Relaxed surfaces of Sr2Mg12Ag7 (P-6)

Miller indices refer to the conventional cell with roughly a = 11.1 Å, c = 4.5 Å. A slab's termination, or an adsorbate's site, needn't be the most stable one. Unless it was free, the lattice is the bulk crystal's, which may come from another functional.

A (10-10) slab with Cl added as an adsorbate (14 Ag, 1 Cl, 24 Mg and 4 Sr atoms), relaxed in r2SCAN with the first 22 atoms held:
43
Lattice="8.8867 0 0 0 11.0958 0 0 0 23.6522" pbc="T T F"
Ag 0 1.989 6.561
Ag 4.443 1.989 6.561
Mg 2.222 3.943 6.755
Mg 6.665 3.943 6.755
Mg 2.222 7.236 6.989
Mg 6.665 7.236 6.989
Mg 0 10.201 7.11
Mg 4.443 10.201 7.11
Ag 0 5.537 7.515
Ag 4.443 5.537 7.515
Mg 2.222 1.109 8.005
Mg 6.665 1.109 8.005
Ag 2.222 9.492 8.662
Ag 6.665 9.492 8.662
Mg 0 3.179 8.927
Mg 4.443 3.179 8.927
Mg 0 7.836 9.068
Mg 4.443 7.836 9.068
Mg 2.222 5.403 9.656
Mg 6.665 5.403 9.656
Ag 2.222 2.62 10.545
Ag 6.665 2.62 10.545
Sr 4.443 0.013 10.824
Sr 0 11.082 10.869
Mg 2.216 8.176 11.22
Mg 6.671 8.176 11.22
Ag 0 6.382 11.395
Ag 4.443 6.412 11.464
Mg 0 3.667 11.844
Mg 4.443 3.691 11.85
Mg 2.243 1.859 13.261
Mg 6.643 1.859 13.261
Ag 2.218 10.118 13.312
Ag 6.668 10.118 13.312
Mg 0 8.405 13.427
Mg 4.443 8.425 13.375
Sr 2.165 5.561 13.931
Sr 6.722 5.561 13.931
Ag 0 2.935 14.444
Mg 0 0.17 14.547
Ag 4.443 3.011 14.478
Mg 4.443 0.152 14.555
Cl 0 6.879 15.417

A (10-10) slab with Cl added as an adsorbate (14 Ag, 1 Cl, 24 Mg and 4 Sr atoms), relaxed in r2SCAN with the first 22 atoms held:
43
Lattice="8.8867 0 0 0 11.0958 0 0 0 23.6522" pbc="T T F"
Mg 0 0.083 6.553
Mg 4.443 0.083 6.553
Ag 0 2.917 6.604
Ag 4.443 2.917 6.604
Sr 2.222 5.499 7.255
Sr 6.665 5.499 7.255
Mg 2.222 1.795 7.849
Mg 6.665 1.795 7.849
Mg 0 8.359 7.777
Mg 4.443 8.359 7.777
Ag 2.222 10.036 7.803
Ag 6.665 10.036 7.803
Mg 0 3.621 9.199
Mg 4.443 3.621 9.199
Ag 0 6.331 9.736
Ag 4.443 6.331 9.736
Mg 2.222 8.112 9.909
Mg 6.665 8.112 9.909
Sr 0 0 10.296
Sr 4.443 0 10.296
Ag 2.222 2.62 10.607
Ag 6.665 2.62 10.607
Mg 2.214 5.421 11.424
Mg 6.656 5.391 11.366
Mg 0.003 7.843 12.027
Mg 4.444 3.236 12.149
Mg 8.883 3.2 12.136
Mg 4.437 7.838 12.07
Ag 2.231 9.517 12.361
Ag 6.717 9.478 12.526
Mg 2.214 1.121 13.105
Mg 6.712 1.094 13.144
Ag 8.883 5.54 13.526
Ag 4.391 5.576 13.615
Mg 4.476 10.241 13.969
Mg 6.656 7.203 14.098
Mg 0.084 10.124 14.207
Mg 2.211 3.937 14.326
Mg 6.655 3.943 14.295
Mg 2.145 7.313 14.264
Ag 0.019 2.014 14.529
Ag 4.453 2 14.507
Cl 1.234 8.823 15.954

A (12-31) slab (28 Ag, 48 Mg and 8 Sr atoms), relaxed in r2SCAN+rVV10 with the first 39 atoms held:
84
Lattice="11.8995 0 0 1.8269 14.0403 0 0 0 25.6277" pbc="T T F"
Ag 11.848 5.021 10.611
Mg 9.471 0.282 10.802
Ag 7.973 2.651 10.876
Sr 8.601 6.02 11.13
Mg 4.594 13.662 11.067
Mg 11.94 7.755 11.231
Mg 9.459 9.644 11.243
Mg 7.018 11.568 11.242
Mg 4.392 10.023 11.356
Mg 5.018 6.971 11.5
Mg 5.596 3.92 11.617
Sr 12.902 11.202 11.596
Mg 5.971 0.737 11.755
Ag 9.596 12.425 11.838
Ag 0.119 0.539 12.026
Mg 10.503 2.949 12.046
Mg 2.514 5.165 11.967
Ag 3.476 2.343 12.063
Ag 2.539 8.105 12.326
Mg 11.54 5.581 13.331
Ag 5.159 11.892 13.302
Ag 10.198 8.031 13.412
Mg 7.822 3.292 13.603
Ag 6.324 5.661 13.677
Mg 1.118 2.632 13.868
Sr 6.952 9.03 13.93
Mg 3.542 0.538 14.042
Mg 10.291 10.765 14.032
Mg 7.81 12.654 14.044
Mg 2.743 13.033 14.157
Mg 3.368 9.981 14.301
Sr 9.426 0.171 14.397
Mg 3.947 6.93 14.418
Ag 6.12 1.395 14.639
Mg 4.322 3.747 14.556
Ag 10.37 3.549 14.826
Mg 8.853 5.959 14.847
Mg 12.765 8.175 14.768
Ag 1.827 5.353 14.864
Mg 4.718 13.539 7.773
Ag 8.538 5.952 7.934
Ag 1.661 1.97 7.951
Mg 12.77 11.404 8.014
Ag 11.377 13.771 8.144
Sr 10.267 3.066 8.319
Mg 1.789 4.716 8.45
Mg 11.165 6.735 8.401
Mg 8.68 8.734 8.375
Mg 5.954 10.67 8.52
Mg 6.038 7.03 8.55
Mg 7.159 0.961 8.704
Mg 6.659 4.02 8.682
Sr 2.639 8.255 8.894
Mg 9.51 11.852 9.021
Ag 11.251 9.439 9.093
Ag 3.415 11.565 9.229
Ag 6.947 13.361 9.249
Mg 2.039 14.012 9.182
Mg 4.19 2.129 9.266
Ag 4.227 5.124 9.524
Ag 6.809 8.865 10.465
Mg 1.268 2.567 10.568
Ag 12.834 11.136 15.089
Mg 9.958 8.61 16.147
Ag 1.75 0.849 16.174
Ag 8.473 11.011 16.21
Mg 6.173 6.36 16.515
Ag 4.654 8.7 16.519
Mg 11.401 5.52 16.612
Sr 5.29 11.999 16.702
Mg 4.356 1.614 16.914
Mg 11.267 2.029 16.91
Mg 1.95 3.527 16.937
Mg 8.569 13.68 16.878
Sr 7.751 3.199 17.136
Mg 1.756 12.99 17.101
Ag 4.495 4.395 17.215
Mg 11.014 11.327 17.2
Mg 2.719 6.679 17.261
Mg 2.228 9.84 17.253
Ag 8.823 6.545 17.492
Ag 9.346 0.139 17.58
Ag 12.129 8.02 17.609
Mg 7.272 8.972 17.587

A (10-10) slab (14 Ag, 24 Mg and 4 Sr atoms), relaxed in r2SCAN+rVV10 with the first 20 atoms held:
42
Lattice="4.4299 0 0 0 11.0442 0 0 0 33.1993" pbc="T T F"
Sr 0 0 12.09
Mg 2.215 8.071 12.466
Ag 0 6.29 12.634
Mg 0 3.597 13.197
Mg 2.215 1.813 14.476
Ag 2.215 10 14.5
Mg 0 8.286 14.651
Sr 2.215 5.522 15.278
Mg 0 0.071 15.787
Ag 0 2.849 15.935
Ag 0 7.428 17.265
Mg 2.215 9.392 17.342
Mg 2.215 1.8 17.597
Mg 0 4.683 17.985
Ag 0 0 18.466
Mg 2.215 6.682 18.891
Ag 2.215 3.957 19.545
Mg 0 8.689 19.744
Mg 0 2.284 19.867
Mg 2.215 10.897 20.459
Ag 0 2.009 7.833
Mg 2.215 3.913 8.022
Mg 2.215 7.171 8.269
Mg 0 10.166 8.356
Ag 0 5.492 8.77
Mg 2.215 1.1 9.24
Ag 2.215 9.438 9.914
Mg 0 3.196 10.227
Mg 0 7.766 10.317
Mg 2.215 5.345 11.008
Ag 2.215 2.567 11.757
Ag 2.215 8.102 21.382
Sr 0 5.514 21.674
Mg 2.215 2.572 22.043
Ag 0 0.778 22.223
Mg 0 9.128 22.687
Mg 2.215 7.326 24.125
Mg 0 2.806 24.182
Ag 2.215 4.483 24.162
Sr 2.215 10.99 24.708
Ag 0 8.46 25.317
Mg 0 5.634 25.428

A (21-31) slab (28 Ag, 48 Mg and 8 Sr atoms), relaxed in r2SCAN+rVV10 with the first 37 atoms held:
84
Lattice="11.8995 0 0 -1.8269 14.0403 0 0 0 26.3497" pbc="T T F"
Mg 5.085 11.256 11.048
Mg 6.087 0.774 11.213
Ag 6.774 3.677 11.192
Ag 6.826 13.452 11.167
Ag 2.586 12.374 11.319
Mg 9.132 5.497 11.351
Mg 8.96 2.164 11.53
Ag 2.277 2.515 11.585
Sr 2.474 8.859 11.659
Mg -0.252 3.703 11.798
Mg 2.428 5.281 12.028
Mg 8.357 8.531 12.05
Sr 0 0 12.126
Ag -0.119 6.52 12.196
Ag 10.217 10.609 12.225
Mg 5.929 6.264 12.413
Mg 4.654 3.345 12.797
Ag 5.779 9.188 12.862
Mg 7.566 11.404 12.932
Mg 3.584 0.438 13.048
Mg 0.733 11.544 13.302
Mg 8.561 0.226 13.849
Ag 10.302 2.421 13.968
Mg 7.736 3.784 14.014
Ag 8.423 6.687 13.993
Ag 6.062 1.343 14.12
Mg 10.781 8.507 14.151
Mg 10.61 5.174 14.331
Ag 3.927 5.525 14.386
Sr 4.123 11.869 14.46
Mg 1.397 6.713 14.599
Mg 4.077 8.291 14.828
Sr 1.649 3.01 14.927
Mg 10.007 11.541 14.851
Ag 1.53 9.529 14.997
Ag -0.033 13.619 15.026
Mg 7.578 9.274 15.214
Mg 9.228 5.361 7.921
Mg 3.602 8.326 8.245
Ag 5.257 10.517 8.434
Ag 5.26 0.897 8.494
Mg 2.8 11.745 8.624
Mg 5.541 13.273 8.595
Mg 7.505 2.556 8.708
Ag 1.115 9.326 8.769
Mg 10.022 0.709 8.964
Sr 0.836 5.908 8.967
Ag -1.233 13.53 9.003
Mg 6.5 5.564 9.136
Mg 0.823 2.27 9.226
Sr 8.459 11.005 9.291
Ag 10.238 3.446 9.405
Ag 8.515 7.525 9.449
Mg 4.239 3.37 9.659
Mg 3.066 0.344 9.96
Ag 4.06 6.249 10.061
Mg 5.968 8.411 10.108
Mg 0.129 11.46 10.24
Mg -0.977 8.526 10.474
Mg 6.271 6.39 15.549
Ag 7.39 12.231 15.628
Mg 11.069 0.371 15.658
Mg 5.266 3.459 15.925
Mg 4.191 0.523 16.065
Mg 10.197 3.28 16.729
Ag 7.782 4.408 16.714
Mg 9.419 6.821 16.703
Ag 0.091 5.42 16.799
Ag 10.072 9.671 16.798
Mg 0.564 11.434 16.772
Sr 7.613 0.865 17.221
Mg 0.334 8.148 17.215
Ag 5.565 8.398 17.346
Mg 3.076 9.646 17.43
Ag 3.245 12.419 17.522
Mg 5.803 11.161 17.602
Ag 3.315 2.551 17.72
Sr 3.264 5.925 17.691
Mg 1.631 0.253 17.792
Mg 9.147 12.157 17.861
Ag 10.928 1.003 18.254
Mg 8.015 9.163 18.43
Mg 0.759 3.211 18.466
Mg 6.915 6.249 18.506

A (12-30) slab (21 Ag, 36 Mg and 6 Sr atoms), relaxed in r2SCAN+rVV10 with the first 21 atoms held:
63
Lattice="4.4299 0 0 0 29.2201 0 0 0 25.8223" pbc="T T F"
Sr 0 18.784 11.315
Mg 0 15.023 11.446
Mg 0 7.071 11.459
Mg 0 10.116 11.607
Mg 0 22.429 11.944
Ag 0 4.398 12.229
Ag 2.215 8.546 12.311
Ag 2.215 16.417 12.454
Ag 0 25.046 12.52
Ag 0 28.856 12.472
Ag 2.215 20.954 12.796
Ag 0 12.663 12.859
Mg 2.215 26.975 13.042
Mg 2.215 5.855 13.269
Mg 2.215 11.034 13.601
Sr 2.215 2.087 13.725
Mg 2.215 23.63 13.93
Mg 2.215 14.097 14.204
Mg 0 16.417 14.157
Mg 2.215 18.593 14.305
Mg 0 20.779 14.507
Sr 0 0.082 7.844
Mg 0 17.559 7.822
Mg 0 25.463 7.869
Mg 0 20.707 8.051
Mg 0 3.896 8.4
Ag 2.215 19.028 8.656
Ag 0 6.697 8.815
Ag 0 14.885 8.754
Ag 2.215 26.93 8.778
Ag 0 9.787 8.936
Ag 2.215 2.309 9.137
Ag 0 23.21 9.365
Mg 2.215 8.311 9.502
Mg 2.215 16.299 9.581
Sr 2.215 12.43 9.956
Mg 2.215 21.533 9.967
Mg 2.215 4.965 10.287
Mg 0 26.881 10.541
Mg 2.215 24.6 10.639
Mg 2.215 29.083 10.662
Mg 0 2.047 10.852
Sr 0 8.412 14.912
Mg 0 4.599 15.062
Mg 0 25.738 15.138
Mg 0 28.746 15.209
Mg 0 12.137 15.527
Ag 2.215 27.202 15.928
Ag 0 23.098 15.977
Ag 2.215 6.099 16.126
Ag 0 18.403 16.084
Ag 0 14.777 16.343
Ag 0 2.089 16.39
Ag 2.215 10.652 16.458
Mg 2.215 16.53 16.559
Mg 2.215 24.539 16.932
Mg 2.215 0.508 17.138
Sr 2.215 20.797 17.131
Mg 2.215 3.6 17.233
Mg 2.215 13.332 17.347
Mg 0 5.995 17.794
Mg 2.215 8.278 17.863
Mg 0 10.526 18.081

A (21-31) slab (28 Ag, 48 Mg and 8 Sr atoms), relaxed in r2SCAN+rVV10 with the first 34 atoms held:
84
Lattice="11.8995 0 0 -1.8269 14.0403 0 0 0 26.056" pbc="T T F"
Mg 5.484 13.195 10.983
Ag -1.199 13.546 11.038
Sr 0.825 5.849 11.112
Mg 9.998 0.693 11.25
Mg 0.779 2.271 11.48
Mg 6.708 5.521 11.503
Ag 10.131 3.51 11.649
Sr 8.423 11.03 11.579
Ag 8.568 7.599 11.678
Mg 4.279 3.254 11.866
Mg 3.005 0.335 12.25
Ag 4.13 6.178 12.315
Mg 5.917 8.394 12.385
Mg 0.108 11.469 12.501
Mg -0.916 8.534 12.754
Mg 5.085 11.256 13.302
Ag 6.774 3.677 13.446
Ag 6.826 13.452 13.42
Mg 6.087 0.774 13.467
Mg 9.132 5.497 13.604
Ag 2.586 12.374 13.572
Mg 8.96 2.164 13.784
Ag 2.277 2.515 13.839
Sr 2.474 8.859 13.913
Mg -0.252 3.703 14.051
Mg 2.428 5.281 14.281
Mg 8.357 8.531 14.304
Sr 0 0 14.379
Ag -0.119 6.52 14.45
Ag 10.217 10.609 14.479
Mg 5.929 6.264 14.667
Mg 4.654 3.345 15.051
Ag 5.779 9.188 15.116
Mg 7.566 11.404 15.185
Mg 1.948 5.193 7.748
Ag 3.591 7.434 7.914
Mg 3.95 10.198 7.987
Ag 1.758 11.755 8.011
Mg 1.176 8.75 8.14
Ag -0.503 6.318 8.233
Mg 3.946 13.418 8.213
Mg 6.54 11.827 8.334
Sr 10.92 2.924 8.44
Ag 8.984 10.558 8.461
Mg 5.14 2.489 8.561
Sr 6.837 7.987 8.727
Mg 9.148 13.358 8.706
Ag 8.364 0.577 8.875
Ag 7.016 4.482 8.957
Mg 2.654 0.277 9.105
Mg -0.459 11.372 9.447
Ag 2.552 3.109 9.511
Mg 4.388 5.324 9.521
Mg 10.382 8.474 9.691
Mg 9.341 5.579 10
Mg 3.493 8.271 10.494
Ag 5.246 10.45 10.524
Ag 5.127 0.725 10.625
Mg 2.668 11.706 10.739
Mg 7.478 2.475 10.879
Ag 0.944 9.346 10.865
Mg 3.565 0.42 15.284
Mg 0.711 11.574 15.537
Mg 8.495 0.306 16.211
Ag 10.329 2.413 16.247
Mg 7.715 3.782 16.182
Ag 8.426 6.661 16.236
Mg -1.086 8.437 16.226
Ag 6.001 1.333 16.397
Mg 10.571 5.135 16.665
Ag 3.939 5.456 16.744
Sr 4.157 11.83 16.656
Mg 1.424 6.657 16.873
Ag 1.583 9.425 16.99
Mg 4.144 8.184 17.085
Sr 1.615 2.945 17.164
Mg 7.542 9.162 17.338
Mg 10.1 11.322 17.263
Ag -0.066 13.599 17.271
Ag 7.486 12.069 17.754
Mg 11.064 0.222 17.903
Mg 6.381 6.222 17.879
Mg 5.193 3.402 18.116
Mg 4.092 0.596 18.29

A (12-31) slab (28 Ag, 48 Mg and 8 Sr atoms), relaxed in r2SCAN+rVV10 with the first 33 atoms held:
84
Lattice="11.8995 0 0 1.8269 14.0403 0 0 0 26.3404" pbc="T T F"
Ag 8.457 5.872 11.476
Mg 4.766 13.602 11.506
Ag 1.597 2.011 11.587
Mg 12.947 11.312 11.778
Ag 11.449 13.682 11.852
Mg 6.243 10.652 12.043
Sr 10.25 3.01 12.105
Mg 1.69 4.745 12.207
Mg 11.108 6.634 12.218
Mg 8.667 8.558 12.217
Mg 6.042 7.013 12.331
Mg 6.667 3.961 12.476
Mg 7.245 0.91 12.592
Sr 2.651 8.192 12.572
Mg 9.447 11.767 12.731
Ag 11.245 9.416 12.814
Mg 4.164 2.155 12.943
Ag 3.595 11.569 13.001
Ag 6.952 13.373 13.039
Mg 2.079 13.979 13.022
Ag 4.189 5.095 13.302
Mg 1.29 2.572 14.307
Ag 6.808 8.882 14.277
Ag 11.848 5.021 14.388
Mg 9.471 0.282 14.578
Ag 7.973 2.651 14.653
Mg 4.594 13.662 14.843
Sr 8.601 6.02 14.906
Mg 11.94 7.755 15.007
Mg 9.459 9.644 15.019
Mg 7.018 11.568 15.018
Mg 4.392 10.023 15.132
Mg 5.018 6.971 15.277
Ag 8.267 12.314 8.135
Mg 6.314 10.362 8.582
Ag 10.185 2.91 8.914
Ag 5.39 12.958 8.872
Mg 2.567 8.394 8.993
Ag 13.064 10.75 9.132
Sr 0.048 0.039 9.292
Mg 3.451 1.693 9.411
Mg 0.917 3.718 9.377
Mg 10.337 5.706 9.365
Mg 8.259 0.955 9.544
Mg 7.707 4.027 9.526
Mg 7.597 7.596 9.484
Mg 10.658 11.981 9.653
Sr 4.292 5.241 9.868
Mg 11.184 8.829 9.997
Ag 1.015 6.428 10.062
Ag 8.579 10.285 10.139
Mg 3.739 11.031 10.127
Ag 5.088 8.555 10.216
Ag 5.882 2.165 10.496
Mg 7.672 13.273 10.454
Sr 12.891 11.208 15.315
Mg 5.985 0.649 15.369
Mg 5.624 3.892 15.426
Mg 2.509 5.152 15.666
Ag 9.659 12.387 15.705
Ag 11.958 0.52 15.784
Mg 10.495 2.955 15.771
Ag 3.501 2.247 15.866
Ag 2.577 8.142 16.049
Mg 11.562 5.573 17.06
Ag 10.177 8.042 17.202
Ag 5.22 11.863 17.18
Mg 7.874 3.452 17.504
Ag 6.295 5.723 17.516
Mg 1.148 2.502 17.564
Sr 6.954 9.008 17.676
Mg 2.824 13.047 17.8
Ag 6.075 1.521 17.897
Mg 10.323 10.669 17.873
Mg 7.857 12.708 17.868
Mg 3.591 0.491 17.997
Mg 3.319 9.994 18.035
Sr 9.343 0.315 18.055
Mg 4.292 3.721 18.223
Mg 3.854 6.843 18.223
Mg 12.716 8.128 18.201
Ag 10.504 3.55 18.463
Ag 1.813 5.051 18.549
Mg 8.949 6.029 18.579

A (20-21) slab (28 Ag, 48 Mg and 8 Sr atoms), relaxed in r2SCAN+rVV10 with the first 33 atoms held:
84
Lattice="11.0442 0 0 5.5221 13.0375 0 0 0 28.0046" pbc="T T F"
Sr 0 0 11.687
Ag 6.566 9.764 11.7
Mg 14.754 9.782 11.684
Ag 1.565 3.053 11.878
Ag 9.139 6.231 11.954
Ag 10.276 12.638 12.057
Sr 11.044 9.193 12.229
Mg 11.884 5.702 12.443
Mg 12.969 12.225 12.44
Mg 5.67 2.382 12.5
Ag 5.522 5.349 12.77
Ag 8.435 1.726 13.107
Mg 8.28 11.158 13.428
Mg 2.973 1.229 13.568
Mg 7.878 4.412 13.638
Mg 7.174 7.679 13.631
Mg 3.238 4.321 13.722
Mg 3.722 7.492 13.805
Mg 5.451 10.325 14.2
Ag 13.717 10.217 14.3
Mg 9.884 6.542 14.684
Sr 11.044 3.01 14.937
Ag 6.566 12.774 14.95
Mg 14.754 12.792 14.933
Ag 12.609 6.063 15.128
Ag 9.139 9.241 15.204
Ag 4.754 2.611 15.307
Sr 11.044 12.204 15.478
Mg 7.447 2.198 15.689
Mg 5.67 5.393 15.749
Mg 11.884 8.712 15.693
Ag 5.522 8.36 16.02
Ag 8.435 4.736 16.357
Mg 6.165 4.199 7.661
Mg 9.716 0.651 8.203
Ag 3.352 3.643 8.283
Mg 3.795 6.483 8.308
Ag 6.584 6.735 8.519
Sr 5.579 10.012 8.452
Ag 1.344 0.047 8.764
Ag 8.922 3.367 8.759
Sr 10.941 6.215 8.995
Mg 11.795 2.784 9.057
Mg 13.093 9.248 9.067
Ag 10.355 9.61 9.115
Mg 11.361 12.317 9.508
Ag 5.57 2.421 9.587
Ag 14.066 11.753 9.809
Mg 8.234 8.164 10.223
Mg 3.23 1.362 10.339
Mg 8.475 11.311 10.285
Mg 7.875 1.42 10.422
Mg 7.165 4.739 10.52
Mg 3.734 4.552 10.748
Ag 13.662 7.21 10.92
Mg 5.386 7.344 10.933
Mg 9.895 3.533 11.422
Mg 2.746 1.083 16.678
Mg 2.917 4.189 16.795
Mg 7.906 7.422 16.821
Mg 7.248 10.706 16.847
Mg 3.246 7.266 16.978
Mg 14.708 10.485 17.082
Mg 10.884 0.22 17.379
Ag 8.067 0.221 17.491
Mg 9.993 9.485 17.974
Ag 11.99 2.692 18.173
Sr 10.995 5.957 18.216
Mg 9.202 2.742 18.255
Ag 9.341 12.18 18.393
Ag 12.671 8.917 18.505
Ag 4.639 5.444 18.61
Sr 5.509 2.079 18.677
Mg 7.304 5.274 18.915
Mg 5.657 8.32 18.894
Mg 12.007 11.564 19.051
Ag 5.621 11.219 19.228
Ag 8.38 7.799 19.471
Mg 1.803 0.54 19.699
Mg 2.602 3.952 19.89
Mg 9.218 0.02 19.951
Mg 2.975 7.024 20.098
Mg 8.023 10.449 20.111
Mg 14.472 10.04 20.305

A (30-31) slab (28 Ag, 48 Mg and 8 Sr atoms), relaxed in r2SCAN+rVV10 with the first 30 atoms held:
84
Lattice="11.0442 0 0 5.5221 16.3736 0 0 0 25.7507" pbc="T T F"
Ag 6.566 13.168 10.95
Mg 12.969 15.727 11.187
Ag 8.435 1.974 11.337
Mg 7.878 4.711 11.325
Mg 3.238 4.639 11.425
Sr 11.044 12.713 11.582
Mg 2.973 1.578 11.887
Mg 9.884 7.007 11.927
Ag 9.139 9.755 11.9
Mg 8.28 14.877 12.367
Ag 12.609 6.625 12.457
Mg 11.884 9.334 12.485
Sr 11.044 3.596 12.875
Ag 5.522 9.053 12.875
Mg 5.67 6.092 13.199
Ag 4.754 3.277 13.317
Mg 7.174 11.508 13.257
Mg 5.451 14.214 13.289
Ag 13.717 14.128 13.409
Ag 1.044 0.39 13.538
Mg 9.232 0.404 13.518
Mg 14.767 11.358 13.464
Mg 7.447 2.949 13.774
Ag 8.435 5.569 13.925
Mg 7.878 8.307 13.912
Mg 3.238 8.235 14.012
Sr 11.044 16.309 14.169
Mg 2.973 5.173 14.475
Mg 9.884 10.603 14.514
Ag 9.139 13.351 14.488
Ag 5.558 1.805 7.942
Mg 5.804 6.892 7.967
Mg 7.116 4.085 8.316
Mg 3.75 9.284 8.331
Mg 11.326 15.225 8.333
Mg 3.882 4.002 8.405
Ag 6.572 9.436 8.463
Mg 13.13 12.093 8.532
Ag 10.407 12.456 8.47
Mg 8.036 1.085 8.6
Mg 3.164 1.001 8.805
Ag 3.098 6.621 8.794
Ag 13.967 14.734 8.836
Sr 11.035 9.054 9.034
Mg 9.926 3.404 9.292
Ag 8.93 6.141 9.288
Mg 8.5 14.315 9.312
Ag 1.584 3.006 9.841
Mg 11.785 5.684 9.799
Mg 8.234 11.27 9.762
Ag 5.522 5.527 10.279
Sr 5.521 16.369 10.319
Mg 5.414 10.652 10.641
Mg 7.159 7.938 10.739
Ag 13.705 10.493 10.726
Mg 5.724 2.411 10.754
Ag 10.237 16.031 10.787
Mg 14.774 13.163 10.938
Mg 3.779 7.834 11.081
Mg 2.706 2.102 14.949
Ag 12.619 10.165 15.147
Mg 11.956 12.872 15.054
Ag 5.501 12.649 15.448
Sr 10.989 7.149 15.451
Mg 5.645 9.698 15.697
Mg 7.273 15.077 15.688
Ag 8.19 1.339 15.935
Mg 10.958 1.336 16.008
Ag 4.719 6.839 15.955
Mg 14.682 14.891 16.04
Ag 12.028 3.974 16.08
Mg 9.234 3.94 16.166
Mg 7.381 6.646 16.385
Ag 8.416 9.256 16.437
Sr 5.518 3.496 16.628
Mg 7.797 11.924 16.597
Ag 3.822 0.457 16.846
Mg 14.401 11.751 16.765
Mg 2.979 8.698 17.085
Mg 9.896 14.128 17.142
Mg 2.619 5.739 17.445
Ag 12.584 13.661 17.573
Mg 12.07 16.343 17.573
Sr 11.022 10.739 17.951

A (11-20) slab (14 Ag, 24 Mg and 4 Sr atoms), relaxed in r2SCAN+rVV10 with the first 15 atoms held:
42
Lattice="4.4299 0 0 0 19.1291 0 0 0 26.5153" pbc="T T F"
Ag 0 5.175 11.388
Mg 2.215 11.951 11.481
Mg 2.215 15.072 11.494
Mg 2.215 6.802 12.133
Ag 0 0.545 12.525
Mg 0 13.262 13.222
Sr 2.215 3.188 13.293
Sr 0 9.565 13.293
Ag 0 15.941 13.293
Mg 2.215 17.934 13.441
Mg 0 5.895 14.133
Ag 2.215 11.975 14.337
Ag 2.215 7.455 14.859
Mg 2.215 14.817 14.945
Mg 0 1.108 15.218
Mg 0 3.621 7.617
Ag 0 6.318 7.941
Sr 0 19.049 7.862
Mg 2.215 8.048 8.121
Ag 2.215 2.3 8.697
Mg 0 15.348 8.672
Ag 2.215 16.99 9.271
Mg 2.215 5.052 9.481
Mg 0 10.732 9.638
Mg 0 7.688 10.227
Mg 0 2.546 10.478
Ag 0 13.407 10.525
Ag 2.215 9.307 10.631
Mg 2.215 0.348 10.709
Mg 0 17.324 11.006
Mg 0 17.234 15.673
Ag 0 3.766 15.992
Mg 0 12.244 15.971
Ag 2.215 18.825 16.167
Mg 2.215 9.895 16.295
Mg 2.215 5.333 16.541
Mg 0 7.72 16.657
Mg 2.215 2.339 17.007
Ag 0 14.811 17.003
Mg 2.215 16.432 17.655
Ag 0 10.325 17.883
Sr 2.215 12.853 18.534

A (0001) slab (21 Ag, 36 Mg and 6 Sr atoms), relaxed in r2SCAN+rVV10 with the first 21 atoms held:
63
Lattice="11.0442 0 0 -5.5221 9.5645 0 0 0 26.4747" pbc="T T F"
Ag 8.435 0.301 12.13
Mg 5.67 1.195 12.13
Ag 1.565 2.109 12.13
Mg -1.16 2.763 12.13
Mg 3.722 4.057 12.13
Mg 7.174 4.312 12.13
Sr 0 6.376 12.13
Mg 3.709 7.178 12.13
Ag 6.566 7.154 12.13
Mg -2.549 9.188 12.13
Sr 0 0 14.345
Mg 3.238 1.787 14.345
Mg 7.878 1.91 14.345
Ag 5.522 3.188 14.345
Mg 0.839 3.669 14.345
Ag -1.906 4.39 14.345
Ag 2.673 5.719 14.345
Mg 5.451 5.867 14.345
Mg -2.764 7.003 14.345
Mg 1.925 8.457 14.345
Ag -0.768 9.02 14.345
Mg -1.138 2.676 7.682
Mg 3.773 7.241 7.682
Mg -2.635 9.212 7.682
Ag 8.385 0.325 7.751
Ag 1.611 2.14 7.751
Sr 0 6.376 7.778
Ag 6.57 7.099 7.751
Mg 5.686 1.174 8.004
Mg 3.696 4.053 8.004
Mg 7.185 4.337 8.004
Sr 0 0 9.883
Mg 0.907 3.665 9.924
Ag -1.773 4.403 9.889
Ag 2.595 5.828 9.889
Mg -2.802 6.946 9.924
Mg 1.895 8.518 9.924
Ag -0.822 8.898 9.889
Mg 3.24 1.707 9.967
Mg 7.946 1.953 9.967
Ag 5.522 3.188 10.023
Mg 5.38 5.905 9.967
Mg 5.726 1.203 16.348
Mg 3.7 4.004 16.348
Mg 7.14 4.358 16.348
Sr 0 6.376 16.446
Ag 8.41 0.138 16.676
Ag 1.437 2.212 16.676
Mg -1.307 2.714 16.66
Mg 3.825 7.076 16.66
Ag 6.719 7.214 16.676
Mg -2.518 9.339 16.66
Ag 5.522 3.188 18.398
Ag -2.448 4.404 18.645
Ag 2.932 5.242 18.645
Ag -0.484 9.482 18.645
Sr 0 0 18.7
Mg 7.633 1.642 18.849
Mg 3.127 2.133 18.849
Mg 5.806 5.79 18.849
Mg 0.425 3.961 18.894
Mg -2.304 7.216 18.894
Mg 1.88 7.952 18.894
